Computed properties of Fr2CaTe2 (Ibam)

Fr2CaTe2 was built from Fr2ZnTe2 (Ibam; itself a constructed crystal) by replacing Zn by Ca.

How was it computed?
The geometry is from r2SCAN (our DFT code, 500 eV cutoff) under symmetry constraints. Single-point runs followed with the hybrid HSE06 (VASP). Values from PBEsol (our DFT code) and the machine-learned potential PET-MAD-S 1.6 follow a separate relaxation.

Computing times, on virtual CPUs of a shared Intel Xeon server
Method | k-points | One run
r2SCAN (our DFT code) | 5×5×5 | 3.4 min on 2 CPUs
PBEsol (our DFT code) | 5×5×5 | 2.1 min on 2 CPUs
HSE06 (VASP) | 3×3×3 | not given
DD-PBE0 (VASP) | 3×3×3 | not given
PET-MAD-S 1.6 | n/a | under 1 s on 1 CPU
One run is the wall time to compute the 10-atom cell from scratch, at fixed geometry with those k-points, plus any analysis of its bands, orbitals and charges, which differs between methods. One run of DD-PBE0 (VASP) leaves out the run for its permittivity.

Spin-orbit coupling is left out of the properties listed below, though the crystal holds Te.

Where are the atoms?
The crystal is orthorhombic, Ibam (No. 72), with a = 8.501 Å, b = 15.780 Å, c = 7.810 Å. Its sites are Ca 4a (0, 0, 1/4); Te 8j (0.302, 0.3959, 0); Fr 8j (0.344, 0.1482, 0).

What does the calculation predict?
Band gap (eV): r2SCAN gives 2.36, HSE06 gives 2.58, PBEsol gives 1.86
Formation energy (eV/atom): r2SCAN gives −1.453, PBEsol gives −1.191, PET-MAD-S 1.6 gives −1.401
Volume per atom (Å³): r2SCAN gives 52.38, PBEsol gives 49.57, PET-MAD-S 1.6 gives 51.04
Mean static permittivity: r2SCAN gives 7.8, PBEsol gives 8.6
Bulk modulus (GPa): PBEsol gives 14, PET-MAD-S 1.6 gives 13
Harmonic-mean electron mass (m_e): r2SCAN gives 0.270, PBEsol gives 0.242
Harmonic-mean hole mass (m_e): r2SCAN gives 1.08, PBEsol gives 0.90
Mean electronic permittivity: r2SCAN gives 3.78, PBEsol gives 4.29

In r2SCAN the gap is indirect; the valence edge is mainly Te p; the conduction edge is mainly Fr s and Te s. The hybrid DD-PBE0 in the program VASP disagrees on the band gap, giving 3.31 eV.

What is known of its stability?
At 0 K, r2SCAN finds no imaginary vibration at the zone centre.